Sr4BiSbBr2 (P21/m)

This crystal was modelled from Sr2SbBr (R-3m; itself a constructed crystal) by making a 2 + 2 superlattice of Sb and Bi (10-10) planes ({211} on the underlying cubic axes).

HSE06: hybrid DFT (VASP), gave the structure
r2SCAN: meta-GGA DFT (VASP), relaxed for itself
PET-OMat-S: machine-learned potential, relaxed for itself

Computing times, on virtual CPUs of a shared Intel Xeon server
Method | k-points | One run
HSE06 (VASP) | 4×2×2 | 26 min on 16 CPUs
r2SCAN (VASP) | 5×3×2 | 4.6 min on 8 CPUs
mBEEF (VASP) | 5×3×2 | 17 min on 2 CPUs
r2SCAN50 (VASP) | 3×2×1 | 4.4 min on 12 CPUs
PET-OMat-S | n/a | under 1 s on 1 CPU
One run is the wall time to compute the 16-atom cell from scratch, at fixed geometry with those k-points, plus any analysis of its bands, orbitals and charges, which differs between methods. Semilocal runs correct the energies, forces and stresses of HSE06 (VASP) for a coarse k-mesh, and a single run's time leaves them out.

Spin-orbit coupling is left out of the properties listed below, though the crystal holds Bi and Sb. The formation energy's elemental references include the Br2 molecule. The HSE06 k-mesh is coarse, which can put its gap about 0.05 eV off.

Property | HSE06 | r2SCAN | PET-OMat-S
Band gap (eV) | 1.33 | 1.14 | n/a
Formation energy (eV/atom) | −1.579 | −1.697 | −1.443
Volume per atom (Å³) | 37.85 | 37.54 | 38.41
Bulk modulus (GPa) | n/a | n/a | 21

In HSE06 the gap is direct in this ordered cell; the valence edge is mainly Bi p. r2SCAN50 typically makes a semiconductor's gap 2.2 eV too wide. The hybrid r2SCAN50 in the program VASP disagrees on the band gap, giving 3.24 eV. PBEsol in the program VASP disagrees on the band gap, giving 0.68 eV.

At 0 K, PET-OMat-S finds no imaginary vibration in a supercell of 32 atoms.

The crystal is monoclinic, P21/m (No. 11), with a = 9.330 Å, b = 4.833 Å, c = 13.446 Å, β = 92.9°. Its sites are Br 2e (0.124, 1/4, 0.8769), 2e (0.627, 1/4, 0.3714); Sr 2e (0.608, 1/4, 0.1160), 2e (0.109, 1/4, 0.6182), 2e (0.364, 3/4, 0.3641), 2e (0.145, 1/4, 0.1311); Bi 2e (0.128, 1/4, 0.3749); Sb 2e (0.377, 3/4, 0.1241).